Relaxed structures from a DFT study of Ti(OEt)4 adsorbed on hydroxylated α-Al2O3(0001), with 15.3 bridging OH per nm²

They can include metastable forms and reference structures, such as a clean host or a free molecule. Learned potentials proposed many of the starting structures, and made any amorphous part.

The free adsorbate (C8H20O4Ti), relaxed in r2SCAN+rVV10:
33
C8H20O4Ti
Ti -0.056 -0.063 -0.363
C -0.963 -3.558 -0.643
C -1.577 -2.456 -1.485
O -1.351 -1.187 -0.924
H 0.116 -3.419 -0.562
H -1.39 -3.55 0.361
H -1.155 -4.534 -1.092
H -1.167 -2.482 -2.502
H -2.661 -2.6 -1.567
C -0.979 2.915 -2.108
C -0.198 1.769 -2.723
O 0.452 1.001 -1.738
H -1.457 3.515 -2.885
H -0.315 3.562 -1.532
H -1.755 2.535 -1.44
H -0.869 1.125 -3.306
H 0.566 2.154 -3.409
C 1.172 -1.73 2.481
C 2.076 -1.55 1.277
O 1.407 -0.95 0.198
H 0.321 -2.367 2.228
H 0.786 -0.767 2.819
H 1.718 -2.196 3.304
H 2.941 -0.929 1.539
H 2.463 -2.521 0.943
C 0.984 2.489 1.654
C -0.493 2.141 1.661
O -0.76 0.954 0.955
H 1.568 1.691 2.117
H 1.164 3.413 2.209
H 1.34 2.626 0.631
H -0.851 2.013 2.689
H -1.076 2.956 1.213

A slab (Al49C8H41O88Ti), relaxed in r2SCAN+rVV10 with the first 35 atoms held:
187
Lattice="12.5758 0 0 -6.2879 10.891 0 0 0 31" pbc="T T F"
Al 0.001 0 5
Al 8.085 1.556 5
Al 3.594 3.112 5
Al -0.897 4.668 5
Al 7.187 6.224 5
Al 2.696 7.78 5
Al -1.796 9.335 5
O 11.002 0.59 5.137
O 1.299 1.069 5.137
O 3.871 1.453 5.137
O 6.511 2.146 5.137
O 9.383 2.625 5.137
O -0.621 3.009 5.137
O 2.019 3.702 5.137
O 4.892 4.181 5.137
O 7.464 4.565 5.137
O -2.472 5.258 5.137
O 0.401 5.737 5.137
O 2.972 6.121 5.137
O 5.612 6.814 5.137
O -4.091 7.293 5.137
O -1.519 7.677 5.137
O 1.121 8.369 5.137
O 3.994 8.848 5.137
O 6.565 9.233 5.137
O -3.37 9.925 5.137
O -0.498 10.404 5.137
O 2.074 10.789 5.137
Al 5.391 1.038 6.002
Al 0.899 2.594 6.002
Al 8.984 4.149 6.002
Al 4.492 5.705 6.002
Al 0.001 7.261 6.002
Al -4.49 8.817 6.002
Al 3.594 10.373 6.002
Al 2.695 0.518 6.282
Al 10.78 2.074 6.282
Al 6.29 3.631 6.28
Al 1.797 5.188 6.28
Al -2.695 6.743 6.279
Al 5.39 8.299 6.283
Al 0.9 9.854 6.28
O 4.277 0.065 7.279
O 6.79 0.558 7.277
O 9.599 0.932 7.279
O -0.214 1.621 7.281
O 2.297 2.12 7.282
O 5.109 2.491 7.28
O 7.869 3.176 7.28
O 10.381 3.67 7.276
O 0.618 4.044 7.282
O 3.377 4.732 7.278
O 5.889 5.224 7.279
O 8.698 5.6 7.277
O -1.117 6.29 7.276
O 1.4 6.782 7.279
O 4.205 7.154 7.284
O 6.971 7.846 7.278
O -3.092 8.339 7.278
O -0.283 8.712 7.279
O 2.48 9.4 7.281
O 4.993 9.892 7.281
O -4.773 10.269 7.28
Al 3.599 3.113 8.142
Al -0.901 4.667 8.146
Al 7.186 6.223 8.146
Al 0.003 -0.001 8.157
Al 8.089 1.552 8.151
Al 2.694 7.78 8.161
Al -1.796 9.334 8.15
Al 5.39 1.035 8.61
Al 0.898 2.594 8.614
Al 8.978 4.147 8.611
Al 4.492 5.711 8.613
Al -0.002 7.267 8.604
Al -4.493 8.819 8.613
Al 3.595 10.368 8.617
O 3.858 1.668 9.446
O 0.199 5.631 9.444
O 8.365 0.119 9.465
O 11.19 0.479 9.468
O 1.117 0.967 9.47
O 6.7 2.031 9.462
O 9.199 2.52 9.466
O -0.624 3.23 9.458
O 2.213 3.606 9.488
O 4.691 4.081 9.479
O 7.46 4.786 9.462
O -2.292 5.14 9.467
O 2.966 6.315 9.476
O 5.805 6.709 9.457
O 8.305 7.186 9.461
O -1.518 7.899 9.463
O 1.309 8.251 9.465
O 3.804 8.734 9.471
O 6.57 9.459 9.468
O -3.184 9.81 9.471
O -0.68 10.298 9.466
Al 2.697 0.508 10.401
Al 10.782 2.071 10.386
Al 6.296 3.622 10.392
Al 1.757 5.194 10.36
Al -2.692 6.737 10.381
Al 5.395 8.306 10.405
Al 0.908 9.847 10.382
Al -0.013 0.025 10.733
Al 8.065 1.577 10.724
Al 3.576 3.09 10.702
Al -0.918 4.678 10.717
Al 7.173 6.247 10.707
Al 2.688 7.785 10.747
Al -1.813 9.352 10.721
O 5.132 2.63 11.509
O 0.637 4.222 11.546
O 6.949 0.439 11.623
H 4.824 0.603 11.644
O 9.606 1.107 11.572
O -0.414 1.553 11.628
O 2.445 1.995 11.598
H 0.338 2.171 11.639
O 7.661 3.102 11.628
O -2.033 3.555 11.621
H 4.08 5.122 11.627
O 6.003 5.129 11.558
O 8.705 5.76 11.565
O -1.311 6.211 11.615
O 1.557 6.641 11.564
H -0.563 6.833 11.592
O 4.23 7.422 11.571
O 6.779 7.76 11.63
O -2.937 8.217 11.61
O -0.274 8.873 11.574
O 2.264 9.317 11.629
O 5.136 9.805 11.592
O -4.762 10.433 11.579
O -2.21 10.871 11.629
H 8.407 3.724 11.659
H 7.528 8.378 11.66
H 3.038 9.906 11.655
O 3.272 4.597 11.807
H 4.489 6.851 12.302
H 7.39 0.127 12.418
H -1.608 3.253 12.427
H -2.536 7.93 12.434
H 5.411 9.466 12.445
H 9.77 1.381 12.474
H 2.816 1.837 12.474
H 5.16 2.784 12.456
H 0.804 4.5 12.46
H 6.227 4.916 12.466
H 8.857 6.028 12.471
H 1.655 6.396 12.49
H -0.117 9.177 12.468
H -4.599 10.726 12.475
H -0.396 7.029 13.796
O 3.84 2.812 13.942
O 4.601 5.872 13.851
H 6.477 2.207 14.022
O 1.513 5.13 13.95
Ti 3.298 4.588 14.056
H 5.993 7.319 14.135
H 3.707 8.364 14.123
H 4.376 0.934 14.514
C 5.156 6.871 14.685
H -0.319 4.763 14.783
C 0.066 6.882 14.773
C 4.494 1.966 14.867
C 0.529 5.446 14.919
H 0.909 7.57 14.872
C 5.967 2.313 14.983
C 4.126 7.929 15.034
H 6.089 3.347 15.319
H -0.669 7.12 15.546
H 5.556 6.402 15.593
H 3.31 7.49 15.614
H 4.581 8.726 15.627
H 6.46 1.658 15.706
H 4 2.049 15.844
O 3.349 4.631 15.854
H 0.948 5.269 15.916
H 4.825 4.273 17.222
C 3.825 4.724 17.165
H 3.93 5.784 17.435
H 2.779 2.978 17.878
C 2.888 4.032 18.137
H 1.9 4.494 18.113
H 3.278 4.1 19.154

A slab (Al49C8H41O88Ti), relaxed in r2SCAN+rVV10 with the first 35 atoms held:
187
Lattice="12.5758 0 0 -6.2879 10.891 0 0 0 31" pbc="T T F"
Al 0.001 0 5
Al 8.085 1.556 5
Al 3.594 3.112 5
Al -0.897 4.668 5
Al 7.187 6.224 5
Al 2.696 7.78 5
Al -1.796 9.335 5
O 11.002 0.59 5.137
O 1.299 1.069 5.137
O 3.871 1.453 5.137
O 6.511 2.146 5.137
O 9.383 2.625 5.137
O -0.621 3.009 5.137
O 2.019 3.702 5.137
O 4.892 4.181 5.137
O 7.464 4.565 5.137
O -2.472 5.258 5.137
O 0.401 5.737 5.137
O 2.972 6.121 5.137
O 5.612 6.814 5.137
O -4.091 7.293 5.137
O -1.519 7.677 5.137
O 1.121 8.369 5.137
O 3.994 8.848 5.137
O 6.565 9.233 5.137
O -3.37 9.925 5.137
O -0.498 10.404 5.137
O 2.074 10.789 5.137
Al 5.391 1.038 6.002
Al 0.899 2.594 6.002
Al 8.984 4.149 6.002
Al 4.492 5.705 6.002
Al 0.001 7.261 6.002
Al -4.49 8.817 6.002
Al 3.594 10.373 6.002
Al 2.695 0.52 6.283
Al 10.781 2.075 6.281
Al 6.288 3.631 6.282
Al 1.797 5.186 6.282
Al -2.693 6.742 6.28
Al 5.391 8.299 6.28
Al 0.898 9.854 6.279
O 4.277 0.067 7.279
O 6.789 0.56 7.278
O 9.597 0.934 7.278
O -0.215 1.62 7.282
O 2.298 2.113 7.282
O 5.107 2.49 7.28
O 7.869 3.178 7.28
O 10.382 3.67 7.277
O 0.616 4.043 7.279
O 3.379 4.732 7.28
O 5.89 5.232 7.283
O 8.702 5.603 7.281
O -1.114 6.287 7.28
O 1.398 6.782 7.276
O 4.211 7.156 7.281
O 6.971 7.842 7.279
O -3.094 8.335 7.279
O -0.285 8.712 7.277
O 2.475 9.402 7.274
O 4.992 9.894 7.277
O -4.777 10.266 7.282
Al 8.084 1.557 8.15
Al 7.192 6.224 8.147
Al 2.691 7.779 8.144
Al -1.796 9.335 8.147
Al 3.595 3.111 8.156
Al -0.894 4.663 8.152
Al 6.287 10.889 8.158
Al 5.387 1.039 8.613
Al 0.9 2.587 8.616
Al 8.983 4.149 8.612
Al 4.491 5.706 8.615
Al -0.005 7.259 8.611
Al -4.49 8.821 8.613
Al 3.588 10.38 8.603
O 3.787 8.743 9.439
O 8.362 0.121 9.464
O 11.189 0.473 9.464
O 1.11 0.951 9.472
O 3.874 1.678 9.469
O 6.694 2.033 9.472
O 9.201 2.519 9.465
O -0.618 3.229 9.465
O 2.205 3.588 9.468
O 4.708 4.079 9.47
O 7.453 4.785 9.451
O -2.283 5.143 9.464
O 0.216 5.631 9.466
O 2.968 6.341 9.457
O 5.807 6.72 9.487
O 8.286 7.195 9.486
O -1.522 7.897 9.462
O 1.301 8.253 9.467
O 6.558 9.428 9.466
O -3.176 9.818 9.456
O -0.678 10.298 9.463
Al 5.344 8.308 10.348
Al 2.699 0.52 10.404
Al 10.788 2.066 10.384
Al 6.289 3.626 10.402
Al 1.799 5.182 10.386
Al -2.685 6.735 10.398
Al 0.901 9.85 10.382
Al 12.567 0.004 10.741
Al 8.066 1.573 10.718
Al 3.576 3.133 10.731
Al -0.918 4.687 10.724
Al 7.172 6.216 10.713
Al 2.672 7.791 10.716
Al -1.81 9.356 10.71
O 8.724 5.744 11.525
O 4.226 7.335 11.542
O 5.139 9.754 11.548
O -4.753 10.483 11.55
O 6.942 0.44 11.611
O 9.603 1.096 11.579
O -0.431 1.531 11.632
O 2.439 2.015 11.594
O 5.115 2.661 11.585
O 7.673 3.096 11.621
O -2.034 3.548 11.62
H 8.417 3.722 11.635
O 0.623 4.216 11.572
O 3.178 4.661 11.628
O 6.034 5.116 11.594
H 3.929 5.279 11.638
O -1.318 6.211 11.629
O 1.558 6.666 11.62
O -2.966 8.236 11.573
H 7.644 8.29 11.641
O -0.274 8.872 11.561
O 2.279 9.321 11.622
H 3.029 9.942 11.618
O -2.206 10.874 11.627
H 4.831 0.602 11.657
H 0.342 2.121 11.662
H -0.569 6.829 11.655
O 6.859 7.725 11.813
H 7.345 0.148 12.432
H 2.733 1.689 12.447
H -1.6 3.249 12.423
H 1.983 6.369 12.429
H 5.297 9.446 12.449
H -4.512 10.115 12.405
H 9.746 1.422 12.467
H 5.255 2.977 12.479
H 0.785 4.496 12.473
H 6.389 4.976 12.48
H 8.777 5.896 12.471
H 4.377 7.622 12.456
H -2.703 8.004 12.466
H -0.099 9.099 12.473
H -1.871 9.86 13.805
H 7.005 3.266 13.927
O 5.095 8.333 13.9
H 11.464 0.14 14.01
O 7.376 5.95 13.963
O -4.425 9.039 13.956
Ti 6.862 7.736 14.071
H 3.333 9.326 14.096
H 8.85 4.712 14.659
C 4.258 9.183 14.668
H -3.918 10.854 14.744
C -2.215 9.533 14.788
C 6.928 3.771 14.894
C 7.819 4.999 14.91
H -1.999 8.47 14.92
C -3.704 9.79 14.913
C 4.92 10.521 14.944
H 5.888 4.053 15.076
H 10.533 0.274 15.514
H 5.837 10.387 15.523
H 3.996 8.682 15.607
H -1.67 10.091 15.552
H 7.234 3.068 15.673
H 7.837 5.46 15.906
O 6.812 7.75 15.874
H -4.066 9.526 15.915
H 4.47 6.574 16.384
H 5.739 5.547 17.06
C 6.183 7.66 17.121
C 5.212 6.495 17.18
H 5.658 8.603 17.326
H 6.955 7.548 17.893
H 4.693 6.481 18.141

A slab (Al49C8H41O88Ti), relaxed in r2SCAN+rVV10 with the first 35 atoms held:
187
Lattice="12.5758 0 0 -6.2879 10.891 0 0 0 31" pbc="T T F"
Al 0.001 0 5
Al 8.085 1.556 5
Al 3.594 3.112 5
Al -0.897 4.668 5
Al 7.187 6.224 5
Al 2.696 7.78 5
Al -1.796 9.335 5
O 11.002 0.59 5.137
O 1.299 1.069 5.137
O 3.871 1.453 5.137
O 6.511 2.146 5.137
O 9.383 2.625 5.137
O -0.621 3.009 5.137
O 2.019 3.702 5.137
O 4.892 4.181 5.137
O 7.464 4.565 5.137
O -2.472 5.258 5.137
O 0.401 5.737 5.137
O 2.972 6.121 5.137
O 5.612 6.814 5.137
O -4.091 7.293 5.137
O -1.519 7.677 5.137
O 1.121 8.369 5.137
O 3.994 8.848 5.137
O 6.565 9.233 5.137
O -3.37 9.925 5.137
O -0.498 10.404 5.137
O 2.074 10.789 5.137
Al 5.391 1.038 6.002
Al 0.899 2.594 6.002
Al 8.984 4.149 6.002
Al 4.492 5.705 6.002
Al 0.001 7.261 6.002
Al -4.49 8.817 6.002
Al 3.594 10.373 6.002
Al 2.696 0.52 6.28
Al 10.78 2.075 6.282
Al 6.288 3.63 6.281
Al 1.798 5.187 6.282
Al -2.694 6.742 6.28
Al 5.389 8.299 6.28
Al 0.9 9.854 6.282
O 4.277 0.063 7.28
O 6.79 0.556 7.281
O 9.599 0.934 7.28
O -0.216 1.624 7.28
O 2.299 2.115 7.277
O 5.108 2.486 7.278
O 7.869 3.176 7.28
O 10.381 3.676 7.284
O 0.617 4.047 7.281
O 3.377 4.732 7.281
O 5.889 5.226 7.275
O 8.701 5.6 7.281
O -1.114 6.287 7.28
O 1.398 6.779 7.281
O 4.206 7.156 7.28
O 6.966 7.847 7.274
O -3.092 8.337 7.278
O -0.287 8.709 7.28
O 2.483 9.402 7.276
O 4.994 9.897 7.279
O -4.775 10.269 7.278
Al -0.892 4.669 8.15
Al 7.18 6.222 8.144
Al 0.001 0.005 8.15
Al 8.088 1.555 8.153
Al 3.596 3.109 8.151
Al 2.694 7.78 8.152
Al -1.796 9.332 8.151
Al 5.391 1.03 8.611
Al 0.9 2.599 8.615
Al 8.982 4.15 8.614
Al 4.482 5.703 8.616
Al 0.006 7.259 8.616
Al -4.499 8.825 8.6
Al 3.594 10.374 8.612
O 8.274 7.188 9.437
O 1.317 8.273 9.441
O 8.367 0.119 9.468
O 11.185 0.481 9.473
O 1.117 0.965 9.465
O 3.874 1.668 9.463
O 6.696 2.026 9.468
O 9.197 2.521 9.467
O -0.629 3.233 9.457
O 2.209 3.587 9.47
O 4.712 4.07 9.462
O 7.459 4.784 9.459
O -2.281 5.166 9.486
O 0.2 5.634 9.488
O 2.97 6.34 9.472
O 5.792 6.697 9.466
O -1.525 7.87 9.476
O 3.815 8.745 9.466
O 6.567 9.46 9.464
O -3.183 9.809 9.459
O -0.686 10.284 9.467
Al -2.758 6.747 10.349
Al 2.703 0.51 10.382
Al 10.778 2.077 10.401
Al 6.291 3.621 10.383
Al 1.812 5.181 10.431
Al 5.398 8.3 10.386
Al 0.907 9.842 10.381
Al 12.558 0.025 10.719
Al 8.062 1.567 10.725
Al 3.581 3.122 10.718
Al -0.906 4.676 10.715
Al 7.151 6.232 10.718
Al 2.695 7.795 10.722
Al -1.814 9.341 10.727
O 0.634 4.195 11.548
O 8.704 5.777 11.544
O -2.954 8.203 11.543
O -0.266 8.837 11.537
O 6.932 0.427 11.601
O 9.6 1.108 11.588
O -0.415 1.546 11.623
O 2.463 1.984 11.617
H 0.324 2.178 11.64
O 5.123 2.642 11.567
O 7.668 3.094 11.628
O -2.054 3.572 11.584
H 8.426 3.704 11.635
O 3.187 4.62 11.635
O 6.05 5.099 11.626
O 1.608 6.657 11.554
H -0.627 6.911 11.612
O 4.245 7.325 11.554
O 6.78 7.77 11.618
H 7.538 8.379 11.594
O 2.275 9.309 11.637
O 5.149 9.784 11.613
O -4.767 10.436 11.577
O -2.214 10.857 11.633
H 4.835 0.572 11.658
H 3.911 5.265 11.682
H 3.024 9.929 11.67
O -1.254 6.184 11.813
H 7.297 0.13 12.437
H 2.895 1.694 12.424
H 6.493 4.794 12.421
H 8.887 6.075 12.448
H 1.121 6.809 12.371
H 5.551 9.487 12.433
H 9.737 1.435 12.477
H 5.271 2.942 12.463
H -1.717 3.429 12.477
H 0.769 4.358 12.482
H 4.389 7.534 12.475
H -2.864 7.95 12.471
H -0.086 8.916 12.475
H -4.617 10.769 12.462
O 0.258 7.221 13.841
H -4.711 8.814 13.828
H 11.393 1.614 13.889
O -2.963 6.781 13.911
O -0.88 4.301 14.011
H 2.506 5.753 13.981
Ti -1.218 6.108 14.061
H 2.012 8.208 14.11
H 7.695 6.462 14.548
C 1.394 7.479 14.651
H 0.558 3.085 14.813
C -4.001 7.054 14.833
C -4.351 8.529 14.818
C 11.224 2.092 14.857
C 2.187 6.213 14.92
H 10.166 2.344 14.966
C -0.498 3.34 14.975
H -3.474 9.135 15.058
H 1.581 5.493 15.476
H 3.076 6.44 15.514
H 7.441 8.741 15.549
H 11.488 1.38 15.643
H 1.071 7.944 15.589
H -3.688 6.731 15.833
O -1.188 6.21 15.856
H -0.588 3.786 15.974
H -0.859 8.768 16.56
C -0.915 6.69 17.141
H -2.425 8.234 17.181
H 0.161 6.589 17.339
C -1.346 8.136 17.305
H -1.436 6.056 17.869
H -1.078 8.501 18.299

A slab (Al49C8H41O88Ti), relaxed in r2SCAN+rVV10 with the first 35 atoms held:
187
Lattice="12.5758 0 0 -6.2879 10.891 0 0 0 31" pbc="T T F"
Al 0.001 0 5
Al 8.085 1.556 5
Al 3.594 3.112 5
Al -0.897 4.668 5
Al 7.187 6.224 5
Al 2.696 7.78 5
Al -1.796 9.335 5
O 11.002 0.59 5.137
O 1.299 1.069 5.137
O 3.871 1.453 5.137
O 6.511 2.146 5.137
O 9.383 2.625 5.137
O -0.621 3.009 5.137
O 2.019 3.702 5.137
O 4.892 4.181 5.137
O 7.464 4.565 5.137
O -2.472 5.258 5.137
O 0.401 5.737 5.137
O 2.972 6.121 5.137
O 5.612 6.814 5.137
O -4.091 7.293 5.137
O -1.519 7.677 5.137
O 1.121 8.369 5.137
O 3.994 8.848 5.137
O 6.565 9.233 5.137
O -3.37 9.925 5.137
O -0.498 10.404 5.137
O 2.074 10.789 5.137
Al 5.391 1.038 6.002
Al 0.899 2.594 6.002
Al 8.984 4.149 6.002
Al 4.492 5.705 6.002
Al 0.001 7.261 6.002
Al -4.49 8.817 6.002
Al 3.594 10.373 6.002
Al 2.696 0.519 6.28
Al 10.78 2.075 6.282
Al 6.289 3.631 6.282
Al 1.798 5.187 6.281
Al -2.694 6.742 6.28
Al 5.39 8.298 6.281
Al 0.899 9.854 6.281
O 4.276 0.065 7.278
O 6.79 0.558 7.279
O 9.599 0.933 7.28
O -0.216 1.622 7.28
O 2.298 2.114 7.278
O 5.107 2.488 7.28
O 7.869 3.176 7.279
O 10.381 3.676 7.283
O 0.617 4.047 7.28
O 3.377 4.732 7.281
O 5.888 5.227 7.276
O 8.702 5.601 7.284
O -1.113 6.288 7.276
O 1.399 6.781 7.279
O 4.207 7.156 7.281
O 6.967 7.845 7.28
O -3.093 8.337 7.277
O -0.285 8.711 7.279
O 2.48 9.401 7.28
O 4.992 9.894 7.279
O -4.776 10.268 7.278
Al -0.894 4.671 8.145
Al -1.797 9.334 8.147
Al 0 -0.001 8.151
Al 8.088 1.556 8.152
Al 3.596 3.109 8.152
Al 7.182 6.221 8.152
Al 2.696 7.778 8.154
Al 5.389 1.034 8.61
Al 0.898 2.593 8.61
Al 8.984 4.156 8.616
Al 4.486 5.705 8.615
Al 0.001 7.264 8.61
Al -4.498 8.821 8.608
Al 3.591 10.37 8.613
O 8.362 0.119 9.466
O 11.187 0.476 9.468
O 1.114 0.965 9.466
O 3.873 1.674 9.465
O 6.694 2.028 9.471
O 9.195 2.521 9.466
O -0.629 3.229 9.451
O 2.206 3.586 9.466
O 4.707 4.074 9.467
O 7.454 4.782 9.452
O -2.269 5.166 9.483
O 0.204 5.641 9.477
O 2.968 6.339 9.468
O 5.794 6.696 9.475
O 8.284 7.189 9.457
O -1.524 7.877 9.464
O 1.313 8.259 9.457
O 3.811 8.741 9.469
O 6.565 9.457 9.466
O -3.185 9.813 9.459
O -0.684 10.291 9.46
Al 2.7 0.515 10.384
Al 10.78 2.069 10.386
Al 6.291 3.626 10.381
Al 1.799 5.175 10.401
Al -2.731 6.76 10.373
Al 5.393 8.295 10.39
Al 0.905 9.846 10.392
Al 12.557 0.022 10.722
Al 8.061 1.566 10.726
Al 3.574 3.132 10.724
Al -0.901 4.666 10.707
Al 7.166 6.237 10.732
Al 2.675 7.789 10.727
Al -1.812 9.349 10.714
O 0.629 4.19 11.541
O 8.727 5.791 11.514
O -0.263 8.872 11.521
O 6.939 0.438 11.614
H 4.831 0.592 11.635
O 9.608 1.099 11.566
O -0.423 1.548 11.624
O 2.46 1.992 11.618
H 0.313 2.184 11.642
O 5.118 2.654 11.572
O 7.672 3.097 11.628
O 10.513 3.568 11.575
H 8.443 3.689 11.601
O 3.173 4.65 11.632
O 6.055 5.101 11.625
O 1.524 6.671 11.582
H -0.483 6.794 11.647
O 4.218 7.317 11.569
O 6.764 7.764 11.631
O -2.933 8.217 11.574
O 2.28 9.314 11.632
O 5.146 9.78 11.615
O -4.767 10.438 11.575
O -2.213 10.871 11.626
H 3.912 5.28 11.66
H 7.53 8.362 11.655
H 3.039 9.92 11.65
O -1.231 6.174 11.809
H 7.321 0.114 12.433
H 2.882 1.699 12.429
H 0.689 4.555 12.439
H 6.472 4.799 12.436
H 9.032 5.621 12.417
H 5.555 9.483 12.432
H 9.793 1.323 12.477
H 5.273 2.942 12.471
H -1.796 3.346 12.47
H 1.724 6.407 12.484
H 4.372 7.567 12.48
H -2.584 8.016 12.453
H -0.157 8.916 12.472
H -4.617 10.745 12.469
H -0.89 10.625 13.841
O -2.806 5.151 13.911
O -1.449 7.979 13.937
H 0.156 2.672 13.996
O 0.435 5.364 13.955
H 7.439 6.46 14.003
Ti -1.264 6.144 14.082
H 2.074 4.228 14.346
H 8.131 4.042 14.37
H -2.897 9.337 14.425
C 1.099 4.441 14.802
C 8.699 4.881 14.793
C -1.921 8.997 14.796
C -0.95 10.16 14.827
C 0.308 3.156 14.964
C 7.812 6.101 14.966
H 0.044 9.822 15.129
H -0.669 3.361 15.412
H 8.376 6.911 15.435
H 5 0.027 15.539
H 0.842 2.458 15.614
H 6.957 5.864 15.604
H 9.107 4.564 15.761
H 1.279 4.907 15.778
H -2.071 8.582 15.801
O -1.298 6.111 15.882
H 1.086 7.047 16.649
H -0.135 8.239 17.107
C -0.821 6.193 17.193
C 0.261 7.249 17.335
H -0.432 5.21 17.491
H -1.662 6.421 17.86
H 0.65 7.259 18.355

The free adsorbate (C8H20O4Ti), relaxed in r2SCAN+rVV10:
33
C8H20O4Ti
Ti -0.157 -0.819 -0.397
C 1.428 2.322 -0.007
C 1.013 1.854 -1.389
O 0.439 0.575 -1.364
H 0.561 2.378 0.655
H 2.144 1.627 0.433
H 1.886 3.311 -0.063
H 0.286 2.552 -1.825
H 1.882 1.832 -2.059
C 2.827 -2.243 -1.012
C 1.606 -3.015 -1.479
O 0.403 -2.39 -1.107
H 3.743 -2.759 -1.306
H 2.821 -2.14 0.074
H 2.839 -1.244 -1.454
H 1.62 -3.122 -2.571
H 1.613 -4.025 -1.052
C -2.8 1.39 -0.963
C -3.103 0.003 -0.43
O -1.958 -0.804 -0.356
H -2.354 1.329 -1.956
H -2.097 1.91 -0.308
H -3.715 1.982 -1.025
H -3.547 0.07 0.572
H -3.834 -0.498 -1.076
C -1.176 0.195 2.838
C 0.269 -0.194 2.593
O 0.486 -0.606 1.272
H -1.462 1.03 2.194
H -1.32 0.497 3.877
H -1.839 -0.644 2.622
H 0.933 0.654 2.805
H 0.561 -1.01 3.265
